Relaxed point defects in KTlI4 (I4mm)

Each is one defect in a periodic cell, named by the atoms that it adds and removes. Nearby atoms may have rearranged, and its site needn't be the most stable one. Unless it was free, the lattice is the bulk crystal's, which may come from another functional.

One Tl vacancy (I40K10Tl9), relaxed in r2SCAN+rVV10:
59
Lattice="-6.9507 -2.3169 -11.9938 -11.5846 -16.2184 -11.9938 -20.8522 2.3169 -11.9938" pbc="T T T"
I -37.057 -13.884 -33.72
I -32.42 -13.941 -30.893
Tl -30.098 -11.559 -28.666
Tl -30.036 -16.303 -28.643
I -32.404 -13.934 -27.724
I -27.761 -13.89 -27.711
I -32.475 -9.269 -27.706
I -25.481 -16.212 -25.1
I -30.125 -11.574 -25.148
I -25.485 -11.569 -25.117
I -30.129 -6.933 -25.105
K -27.822 -13.884 -23.8
K -23.149 -13.896 -23.823
K -27.814 -9.264 -23.813
K -23.182 -9.263 -23.804
K -27.806 -4.586 -23.823
I -25.47 -11.597 -21.757
I -20.846 -11.564 -21.772
I -25.503 -6.962 -21.768
I -20.872 -6.929 -21.814
I -20.865 -16.193 -21.706
I -25.483 -2.332 -21.717
I -16.262 -16.278 -18.855
I -20.847 -11.586 -18.915
I -16.245 -11.595 -18.91
I -25.524 -6.994 -18.911
I -20.897 -6.966 -18.943
I -16.215 -6.94 -18.852
I -20.864 -2.344 -18.918
I -25.529 -2.326 -18.843
Tl -18.544 -13.958 -16.8
Tl -13.927 -9.239 -16.819
Tl -18.509 -4.657 -16.791
Tl -18.507 -9.165 -16.681
Tl -23.231 -4.606 -16.74
Tl -23.218 -0.029 -16.677
Tl -13.984 -13.993 -16.584
I -16.247 -11.576 -15.715
I -16.144 -6.877 -15.743
I -11.671 -6.919 -15.749
I -16.128 -2.425 -15.745
I -20.847 -2.35 -15.706
I -20.865 -6.903 -15.649
I -13.892 -13.898 -13.159
I -9.275 -4.602 -13.156
I -18.534 0.032 -13.162
I -13.887 -9.229 -13.111
I -18.526 -4.608 -13.099
I -13.892 -4.583 -13.005
K -11.587 -11.596 -11.804
K -11.556 -6.927 -11.791
K -16.251 -2.26 -11.785
K -11.534 -2.275 -11.759
K -6.949 -2.306 -11.751
I -9.278 -9.26 -9.771
I -13.906 -0.003 -9.78
I -9.294 -4.64 -9.73
I -9.245 -0.052 -6.84
I -4.752 -0.107 -3.759
